Relaxed structures: In(101) on Ga2O3(100) (β-gallia structure)

The metal film is strained to fit the substrate, and the learned potential PET-MAD placed it. DFT then relaxed the substrate's upper half and the film's two nearest planes, with the rest of the film rigid.

The strained film alone (28 In atoms), relaxed in r2SCAN+rVV10:
28
Lattice="-6.0645 0 0 -3.0323 -11.5884 0 0 0 32.0353" pbc="T T F"
In -4.741 -11.365 18.516
In -1.715 -6.399 18.525
In -4.733 -4.741 18.515
In -4.725 -1.429 18.535
In -7.769 -9.724 18.555
In -4.744 -8.054 18.556
In -1.712 -3.086 18.566
In -3.676 -6.368 21.141
In -6.702 -4.7 21.146
In -0.642 -1.381 21.146
In -6.707 -11.333 21.157
In -3.688 -9.679 21.154
In -6.721 -8.008 21.152
In -3.694 -3.065 21.156
In -8.687 -11.37 23.65
In -5.655 -9.714 23.65
In -2.622 -8.059 23.65
In -5.655 -6.403 23.65
In -2.622 -4.748 23.65
In -5.655 -3.092 23.65
In -2.622 -1.437 23.65
In -4.448 -11.37 26.349
In -7.48 -9.714 26.349
In -4.448 -8.059 26.349
In -7.48 -6.403 26.349
In -4.448 -4.748 26.349
In -1.415 -3.092 26.349
In -4.448 -1.437 26.349

The substrate's slab alone (32 Ga and 48 O atoms), relaxed in r2SCAN+rVV10:
80
Lattice="-6.0645 0 0 -3.0323 -11.5884 0 0 0 32.0353" pbc="T T F"
O -6.063 -8.475 5.521
O -3.031 -8.475 5.521
O -6.066 -5.966 5.5
O -3.034 -5.966 5.5
O -6.063 -2.681 5.521
O -3.031 -2.681 5.521
O -6.066 -0.172 5.5
O -3.034 -0.172 5.5
Ga -7.582 -7.218 5.765
Ga -4.549 -7.218 5.765
Ga -4.549 -1.424 5.765
Ga -1.517 -1.424 5.765
Ga -6.063 -10.123 6.404
Ga -3.031 -10.123 6.404
Ga -6.063 -4.329 6.404
Ga -3.031 -4.329 6.404
O -7.58 -10.132 7.475
O -4.548 -10.132 7.475
O -4.548 -4.338 7.475
O -1.515 -4.338 7.475
O -7.58 -7.186 7.658
O -4.548 -7.186 7.658
O -4.548 -1.391 7.658
O -1.515 -1.391 7.658
Ga -6.064 -7.222 8.669
Ga -3.031 -7.222 8.669
Ga -6.064 -1.428 8.669
Ga -3.031 -1.428 8.669
Ga -7.581 -10.033 9.451
Ga -4.548 -10.033 9.451
O -6.064 -8.825 9.529
O -3.032 -8.825 9.529
Ga -4.548 -4.239 9.451
Ga -1.516 -4.239 9.451
O -6.064 -3.031 9.529
O -3.032 -3.031 9.529
O -6.064 -11.43 9.618
O -3.032 -11.43 9.618
O -6.064 -5.636 9.618
O -3.032 -5.636 9.618
O -7.582 -10.258 11.445
O -4.55 -10.258 11.445
O -4.55 -4.464 11.445
O -1.517 -4.464 11.445
O -7.582 -7.041 11.51
O -4.55 -7.041 11.51
O -4.55 -1.247 11.51
O -1.518 -1.247 11.51
Ga -6.066 -5.84 11.637
Ga -3.034 -5.84 11.637
Ga -6.066 -0.046 11.637
Ga -3.034 -0.046 11.637
Ga -7.582 -8.65 12.362
Ga -4.55 -8.65 12.362
Ga -4.55 -2.856 12.362
Ga -1.517 -2.856 12.362
O -6.066 -8.686 13.379
O -3.034 -8.686 13.379
O -6.066 -2.892 13.379
O -3.034 -2.892 13.379
O -6.067 -11.544 13.585
O -3.035 -11.544 13.585
O -6.067 -5.75 13.585
O -3.035 -5.75 13.585
Ga -7.584 -11.556 14.648
Ga -4.551 -11.556 14.648
Ga -4.551 -5.762 14.648
Ga -1.519 -5.762 14.648
Ga -6.067 -8.667 15.269
Ga -3.035 -8.667 15.269
Ga -6.067 -2.872 15.269
Ga -3.035 -2.872 15.269
O -7.583 -9.917 15.533
O -4.551 -9.917 15.533
O -7.583 -7.411 15.514
O -4.551 -7.411 15.514
O -4.551 -4.123 15.533
O -1.519 -4.123 15.533
O -4.551 -1.617 15.514
O -1.519 -1.617 15.514

The strained film alone (28 In atoms), relaxed in r2SCAN+rVV10:
28
Lattice="-6.0645 0 0 -3.0323 -11.5884 0 0 0 32.0353" pbc="T T F"
In -5.551 -11.269 17.86
In -2.519 -9.614 17.86
In -5.551 -7.958 17.86
In -2.519 -6.303 17.86
In -5.551 -4.647 17.86
In -2.519 -2.992 17.86
In -5.551 -1.336 17.86
In -7.442 -11.187 20.464
In -4.41 -9.532 20.464
In -7.442 -7.876 20.464
In -4.41 -6.221 20.464
In -1.377 -4.565 20.464
In -4.41 -2.91 20.464
In -1.377 -1.254 20.464
In -3.255 -11.241 22.959
In -6.287 -9.586 22.959
In -3.255 -7.93 22.959
In -6.287 -6.275 22.959
In -3.255 -4.619 22.959
In -6.287 -2.964 22.959
In -3.255 -1.308 22.959
In -5.08 -11.241 25.658
In -8.113 -9.586 25.658
In -5.08 -7.93 25.658
In -2.048 -6.275 25.658
In -5.08 -4.619 25.658
In -2.048 -2.964 25.658
In -5.08 -1.308 25.658
